Relaxed crystal structures

NaBeAs (P4/nmm), relaxed in r2SCAN+rVV10:
{"group": "P4/nmm", "origin": 2, "cell": {"a": 3.878, "c": 6.793}, "sites": [["Be", "2a", 0.75, 0.25, 0], ["As", "2c", 0.25, 0.25, 0.1953], ["Na", "2c", 0.25, 0.25, 0.6488]]}

MgCuAs (P4/nmm), relaxed in r2SCAN+rVV10:
{"group": "P4/nmm", "origin": 2, "cell": {"a": 3.946, "c": 6.251}, "sites": [["Cu", "2a", 0.75, 0.25, 0], ["As", "2c", 0.25, 0.25, 0.2535], ["Mg", "2c", 0.25, 0.25, 0.6788]]}

CuBeAs (F-43m), relaxed in r2SCAN+rVV10:
{"group": "F-43m", "cell": {"a": 5.53}, "sites": [["As", "4a", 0, 0, 0], ["Be", "4c", 0.25, 0.25, 0.25], ["Cu", "4d", 0.75, 0.75, 0.75]]}

Na2CuBe3As3 (Imm2), relaxed in r2SCAN+rVV10:
{"group": "Imm2", "cell": {"a": 3.845, "b": 3.918, "c": 19.277}, "sites": [["As", "2a", 0, 0, 0], ["As", "2a", 0, 0, 0.3661], ["As", "2a", 0, 0, 0.6511], ["Na", "2a", 0, 0, 0.2029], ["Na", "2a", 0, 0, 0.8077], ["Be", "2b", 0, 0.5, 0.9325], ["Be", "2b", 0, 0.5, 0.4343], ["Be", "2b", 0, 0.5, 0.0861], ["Cu", "2b", 0, 0.5, 0.5786]]}
